Relaxed point defects in SnGe4O9 (C2)

Each is one defect in a periodic cell, named by the atoms that it adds and removes. Nearby atoms may have rearranged, and its site needn't be the most stable one. Unless it was free, the lattice is the bulk crystal's, which may come from another functional.

Bi in place of one Sn atom (BiGe20O45Sn4, charge +1), relaxed in r2SCAN:
70
Lattice="0.254 -5.7523 -8.4345 0.254 5.7523 -8.4345 9.3578 0 -4.1571" pbc="T T T"
O 8.966 -1.97 -17.448
O 5.399 0.992 -17.391
Sn 7.876 -0.101 -16.777
O 2.865 0.947 -16.37
O 6.826 -2.002 -16.15
Ge 5.205 -2.347 -15.486
Ge 8.916 3.486 -15.445
O 4.89 2.114 -15.172
O 8.751 -3.586 -15.139
O 1.65 -0.704 -14.808
Ge 3.213 0.271 -14.773
O 4.631 -0.841 -14.725
O 9.156 -0.791 -14.661
O 8.745 2.246 -14.231
Ge 8.638 -2.328 -13.936
O 7.039 -1.998 -13.224
O 3.432 0.949 -13.174
O 2.295 -2.712 -12.727
Ge 5.987 -3.494 -12.571
Sn 5.921 -0.112 -12.614
Ge 2.212 2.261 -12.65
O 5.933 2.926 -12.627
O 0.942 1.017 -12.083
O 4.889 -2.01 -11.954
O 8.353 1.035 -12.031
O 8.54 3.818 -11.922
Ge 3.245 -2.296 -11.319
Ge 6.908 3.435 -11.261
O 3.061 2.188 -10.98
O 6.821 -3.567 -10.899
Ge 4.938 -5.524 -10.516
O 2.763 -0.759 -10.542
O 7.112 -0.763 -10.487
Ge 1.271 0.248 -10.545
Ge 8.601 0.245 -10.486
O 3.454 4.964 -10.547
O 6.421 4.965 -10.487
O 3.043 -3.565 -10.133
O 6.802 2.188 -10.048
Ge 2.963 3.437 -9.77
Ge 6.624 -2.299 -9.711
O 4.979 -2.011 -9.08
O 1.332 3.819 -9.108
O 1.519 1.031 -8.997
O 8.929 1.021 -8.951
Ge 3.88 -3.494 -8.463
O 0.254 -2.949 -8.436
Sn 3.943 -0.111 -8.421
Ge 0.259 2.271 -8.436
Ge 7.657 2.26 -8.381
O 3.94 2.928 -8.406
Bi 0.256 5.689 -8.436
O 7.571 -2.717 -8.3
O 6.44 0.948 -7.856
O 2.828 -1.997 -7.811
Ge 1.231 -2.328 -7.096
O 1.132 2.249 -6.8
O 0.717 -0.791 -6.369
O 5.241 -0.845 -6.305
Ge 6.657 0.266 -6.259
O 8.22 -0.707 -6.222
O 1.122 -3.588 -5.894
O 4.973 2.115 -5.86
Ge 0.954 3.488 -5.586
Ge 4.664 -2.35 -5.545
O 3.045 -2.002 -4.879
O 7.003 0.949 -4.664
Sn 1.999 -0.099 -4.251
O 0.901 -1.971 -3.586
O 4.469 0.991 -3.64

Bi in place of one Sn atom (BiGe20O45Sn4, charge -1), loosely relaxed in r2SCAN:
70
Lattice="0.254 -5.7523 -8.4345 0.254 5.7523 -8.4345 9.3578 0 -4.1571" pbc="T T T"
O 8.974 -2.009 -17.462
O 5.468 1.003 -17.43
Sn 7.979 -0.098 -16.845
O 2.952 0.965 -16.333
O 6.848 -2.011 -16.148
Ge 5.22 -2.331 -15.496
Ge 8.846 3.404 -15.493
O 8.792 -3.531 -15.153
O 5.076 2.168 -15.195
O 1.837 -0.893 -14.758
O 4.757 -0.748 -14.837
Ge 3.233 0.186 -14.764
O 9.151 -0.728 -14.704
O 8.796 2.14 -14.294
Ge 8.631 -2.257 -13.966
O 7.031 -1.945 -13.251
O 3.448 1.002 -13.236
Ge 2.183 2.29 -12.708
Ge 5.934 -3.468 -12.599
O 2.187 -2.79 -12.563
Sn 6.036 -0.043 -12.55
Ge 9.566 2.316 -12.588
O 5.858 2.923 -12.563
O 0.959 0.959 -12.16
O 8.31 0.984 -12.081
O 8.523 3.73 -12.002
O 4.865 -1.958 -11.945
Ge 3.249 -2.257 -11.263
Ge 6.968 3.4 -11.279
O 6.839 -3.497 -10.97
O 2.952 2.082 -10.972
Ge 5.011 -5.58 -10.523
O 2.727 -0.739 -10.487
O 7.146 -0.719 -10.487
Ge 1.276 0.345 -10.546
Ge 8.685 0.296 -10.502
O 3.589 4.834 -10.485
O 6.494 4.938 -10.493
O 3.08 -3.519 -10.066
O 6.816 2.156 -10.046
Ge 6.628 -2.264 -9.76
Ge 2.971 3.334 -9.752
O 4.999 -1.967 -9.083
O 1.383 3.755 -9.067
O 8.844 0.921 -8.863
O 1.486 1.039 -8.946
O 0.367 -2.853 -8.556
Ge 3.978 -3.496 -8.42
O 7.545 -2.82 -8.373
Ge 7.625 2.245 -8.364
O 3.987 2.844 -8.407
Sn 3.861 -0.127 -8.312
O 6.351 1.015 -7.778
O 2.88 -2.035 -7.74
Ge 1.236 -2.323 -7.095
O 0.955 2.094 -6.7
O 0.72 -0.774 -6.472
O 8.052 -0.823 -6.3
O 5.116 -0.834 -6.249
Ge 6.567 0.193 -6.242
O 1.031 -3.579 -5.912
O 4.772 2.237 -5.798
Ge 4.588 -2.386 -5.498
Ge 0.981 3.414 -5.544
O 2.991 -2.051 -4.869
O 6.928 1.046 -4.765
O 0.83 -2.01 -3.577
Sn 1.66 0.192 -3.604
O 4.459 1.011 -3.587
Bi 0.43 0.27 -0.705

Bi in place of one Sn atom (BiGe20O45Sn4, atomic moments summing to 0.7 μB), loosely relaxed in r2SCAN:
70
Lattice="0.254 -5.7523 -8.4345 0.254 5.7523 -8.4345 9.3578 0 -4.1571" pbc="T T T"
O 9.004 -1.985 -17.434
O 5.41 1.002 -17.416
Sn 7.978 -0.094 -16.811
O 2.901 0.977 -16.311
O 6.869 -2.017 -16.139
Ge 5.238 -2.345 -15.497
Ge 8.851 3.451 -15.476
O 4.994 2.168 -15.19
O 8.82 -3.54 -15.134
O 1.81 -0.826 -14.762
O 4.746 -0.784 -14.792
Ge 3.261 0.207 -14.753
O 9.152 -0.736 -14.685
O 8.803 2.171 -14.295
Ge 8.631 -2.267 -13.955
O 7.025 -1.968 -13.245
O 3.457 1.034 -13.225
O 2.274 -2.816 -12.667
Ge 2.17 2.266 -12.687
Ge 5.948 -3.487 -12.588
Ge 9.573 2.306 -12.595
O 5.847 2.927 -12.566
Sn 6.017 -0.085 -12.549
O 0.951 0.953 -12.148
O 8.336 0.96 -12.101
O 8.514 3.752 -12.011
O 4.874 -2.001 -11.936
Ge 3.234 -2.297 -11.293
Ge 6.954 3.411 -11.278
O 2.952 2.117 -10.966
O 6.823 -3.54 -10.944
Ge 4.964 -5.576 -10.51
O 2.74 -0.751 -10.536
O 7.142 -0.747 -10.495
Ge 1.283 0.318 -10.543
Ge 8.629 0.323 -10.489
O 3.492 4.891 -10.528
O 6.431 4.913 -10.468
O 3.02 -3.53 -10.073
O 6.908 2.135 -10.067
Ge 2.948 3.378 -9.752
Ge 6.62 -2.287 -9.748
O 4.987 -1.986 -9.082
O 1.5 1.029 -8.953
O 1.363 3.774 -9.043
O 8.891 0.931 -8.861
Bi 0.513 -5.534 -8.804
O 0.288 -2.863 -8.469
Ge 3.919 -3.484 -8.438
O 7.562 -2.793 -8.359
Sn 3.897 -0.116 -8.399
Ge 7.676 2.252 -8.35
O 4.002 2.896 -8.432
O 2.847 -1.991 -7.76
O 6.387 1.016 -7.805
Ge 1.223 -2.278 -7.077
O 0.968 2.131 -6.72
O 0.731 -0.739 -6.359
O 5.128 -0.816 -6.26
O 8.079 -0.783 -6.274
Ge 6.578 0.225 -6.254
O 1.037 -3.537 -5.89
O 4.843 2.179 -5.825
Ge 0.989 3.447 -5.564
Ge 4.608 -2.362 -5.509
O 2.992 -2 -4.855
O 6.966 1.016 -4.736
Sn 1.904 -0.068 -4.097
O 0.85 -1.989 -3.573
O 4.454 0.981 -3.609

Bi in place of one Sn atom (BiGe20O45Sn4, charge +1), loosely relaxed in HSE06:
70
Lattice="0.254 -5.7523 -8.4345 0.254 5.7523 -8.4345 9.3578 0 -4.1571" pbc="T T T"
O 8.971 -1.975 -17.445
O 5.396 0.995 -17.398
Sn 7.875 -0.111 -16.778
O 2.873 0.948 -16.362
O 6.82 -2.006 -16.156
Ge 5.206 -2.347 -15.489
Ge 8.919 3.483 -15.446
O 4.889 2.13 -15.175
O 8.743 -3.577 -15.142
O 1.658 -0.715 -14.809
Ge 3.21 0.27 -14.77
O 4.622 -0.843 -14.738
O 9.168 -0.8 -14.651
O 8.756 2.252 -14.231
Ge 8.637 -2.333 -13.934
O 7.045 -2 -13.221
O 3.427 0.95 -13.181
O 2.292 -2.707 -12.727
Ge 5.985 -3.492 -12.57
Sn 5.917 -0.119 -12.609
Ge 2.213 2.259 -12.65
O 5.933 2.935 -12.625
O 0.948 1.015 -12.077
O 4.883 -2.01 -11.959
O 8.359 1.032 -12.027
O 8.534 3.816 -11.928
Ge 3.246 -2.296 -11.322
Ge 6.909 3.438 -11.261
O 3.053 2.198 -10.98
O 6.814 -3.554 -10.9
O 2.755 -0.763 -10.551
Ge 4.938 -5.52 -10.516
O 7.119 -0.766 -10.478
Ge 1.272 0.248 -10.545
Ge 8.6 0.245 -10.486
O 3.463 4.962 -10.538
O 6.412 4.963 -10.496
O 3.051 -3.553 -10.132
O 6.811 2.199 -10.049
Ge 2.963 3.44 -9.77
Ge 6.624 -2.298 -9.708
O 4.985 -2.011 -9.075
O 1.337 3.817 -9.102
O 1.512 1.029 -9.001
O 8.922 1.018 -8.956
Ge 3.883 -3.492 -8.464
O 0.254 -2.946 -8.436
Sn 3.948 -0.118 -8.425
Ge 0.258 2.268 -8.436
Ge 7.656 2.258 -8.381
O 3.939 2.937 -8.407
Bi 0.256 5.661 -8.436
O 7.574 -2.711 -8.3
O 2.823 -2 -7.814
O 6.444 0.949 -7.849
Ge 1.232 -2.332 -7.098
O 1.12 2.255 -6.8
O 0.706 -0.799 -6.38
O 5.25 -0.847 -6.292
Ge 6.661 0.266 -6.261
O 8.213 -0.717 -6.221
O 1.131 -3.579 -5.891
O 4.974 2.131 -5.856
Ge 0.951 3.485 -5.584
Ge 4.664 -2.349 -5.541
O 3.05 -2.006 -4.873
O 6.996 0.949 -4.672
Sn 1.999 -0.108 -4.251
O 0.897 -1.975 -3.589
O 4.473 0.995 -3.634

Bi in place of one Sn atom (BiGe20O45Sn4, atomic moments summing to 0.7 μB), relaxed in HSE06:
70
Lattice="0.254 -5.7523 -8.4345 0.254 5.7523 -8.4345 9.3578 0 -4.1571" pbc="T T T"
O 8.996 -1.999 -17.441
O 5.405 0.997 -17.41
Sn 7.968 -0.12 -16.844
O 2.902 0.974 -16.295
O 6.844 -2.013 -16.17
Ge 5.225 -2.325 -15.505
Ge 8.871 3.45 -15.474
O 4.984 2.192 -15.194
O 8.768 -3.548 -15.144
O 4.735 -0.768 -14.81
O 1.81 -0.832 -14.72
O 9.159 -0.771 -14.669
Ge 3.245 0.204 -14.733
O 8.817 2.182 -14.289
Ge 8.625 -2.296 -13.948
O 7.036 -1.966 -13.232
O 3.469 1.026 -13.215
Ge 2.196 2.262 -12.668
Ge 5.937 -3.48 -12.592
O 2.246 -2.821 -12.64
Sn 6.015 -0.086 -12.553
Ge 9.576 2.304 -12.583
O 5.852 2.924 -12.573
O 0.97 0.967 -12.119
O 8.349 0.954 -12.083
O 4.855 -1.99 -11.951
O 8.512 3.722 -11.988
Ge 3.231 -2.295 -11.295
Ge 6.943 3.414 -11.28
O 2.992 2.158 -10.969
O 6.788 -3.532 -10.939
Ge 4.953 -5.552 -10.514
O 2.726 -0.759 -10.538
O 7.13 -0.754 -10.487
Ge 1.261 0.297 -10.531
Ge 8.615 0.29 -10.489
O 3.481 4.922 -10.518
O 6.415 4.924 -10.494
O 3.058 -3.53 -10.075
O 6.867 2.155 -10.064
Ge 2.948 3.403 -9.754
Ge 6.618 -2.291 -9.737
O 4.999 -1.98 -9.064
O 1.498 1.03 -8.965
O 1.367 3.786 -9.041
O 8.88 0.949 -8.894
Bi 0.55 -5.531 -8.797
O 0.283 -2.907 -8.465
Ge 3.928 -3.477 -8.438
O 7.593 -2.776 -8.37
Sn 3.896 -0.109 -8.405
Ge 7.649 2.249 -8.366
O 3.988 2.916 -8.431
O 2.83 -1.995 -7.778
O 6.387 0.997 -7.809
Ge 1.225 -2.31 -7.081
O 1.013 2.144 -6.733
O 0.705 -0.779 -6.373
O 8.093 -0.788 -6.275
Ge 6.611 0.23 -6.257
O 5.152 -0.805 -6.239
O 1.077 -3.55 -5.879
O 4.843 2.216 -5.827
Ge 0.985 3.429 -5.555
Ge 4.626 -2.345 -5.51
O 3.009 -2.001 -4.855
O 6.951 1.032 -4.743
Sn 1.923 -0.096 -4.15
O 0.865 -1.985 -3.572
O 4.454 0.987 -3.616

Bi in place of one Sn atom (BiGe20O45Sn4, charge -1), loosely relaxed in HSE06:
70
Lattice="0.254 -5.7523 -8.4345 0.254 5.7523 -8.4345 9.3578 0 -4.1571" pbc="T T T"
O 8.983 -2.018 -17.456
O 5.459 1.014 -17.429
Sn 8 -0.11 -16.872
O 2.953 0.958 -16.334
O 6.834 -2.008 -16.17
Ge 5.215 -2.32 -15.503
Ge 8.857 3.404 -15.489
O 8.753 -3.537 -15.153
O 5.045 2.188 -15.196
O 4.733 -0.754 -14.846
Ge 3.222 0.193 -14.756
O 1.827 -0.877 -14.713
O 9.165 -0.753 -14.704
O 8.787 2.161 -14.281
Ge 8.627 -2.269 -13.962
O 7.04 -1.945 -13.242
O 3.45 0.998 -13.234
Ge 2.203 2.296 -12.7
Ge 5.927 -3.47 -12.601
O 2.192 -2.797 -12.574
Ge 9.567 2.307 -12.581
O 5.872 2.927 -12.579
Sn 6.037 -0.052 -12.548
O 0.969 0.98 -12.139
O 8.316 0.971 -12.064
O 4.857 -1.963 -11.956
O 8.527 3.699 -11.975
Ge 3.246 -2.261 -11.28
Ge 6.959 3.405 -11.283
O 6.807 -3.498 -10.964
O 2.977 2.108 -10.971
Ge 5.009 -5.563 -10.52
O 2.727 -0.743 -10.516
O 7.139 -0.736 -10.476
Ge 1.274 0.325 -10.547
Ge 8.668 0.271 -10.499
O 3.591 4.853 -10.458
O 6.486 4.947 -10.516
O 3.092 -3.51 -10.072
O 6.798 2.178 -10.044
Ge 6.623 -2.277 -9.746
Ge 2.979 3.343 -9.749
O 5.008 -1.969 -9.064
O 1.391 3.754 -9.065
O 1.474 1.027 -8.961
O 8.841 0.94 -8.887
O 0.349 -2.875 -8.548
Ge 3.971 -3.488 -8.422
O 7.577 -2.819 -8.385
Ge 7.609 2.25 -8.374
O 3.98 2.845 -8.401
Sn 3.866 -0.127 -8.306
O 2.858 -2.029 -7.761
O 6.36 1.002 -7.787
Ge 1.228 -2.334 -7.101
O 0.995 2.109 -6.715
O 0.696 -0.795 -6.485
O 8.06 -0.818 -6.313
O 5.13 -0.823 -6.243
Ge 6.583 0.208 -6.246
O 1.057 -3.571 -5.904
O 4.8 2.248 -5.808
Ge 0.983 3.408 -5.551
Ge 4.597 -2.368 -5.498
O 3.008 -2.053 -4.855
O 6.908 1.042 -4.759
O 0.839 -2.008 -3.564
Sn 1.653 0.185 -3.595
O 4.452 1.019 -3.582
Bi 0.449 0.246 -0.704
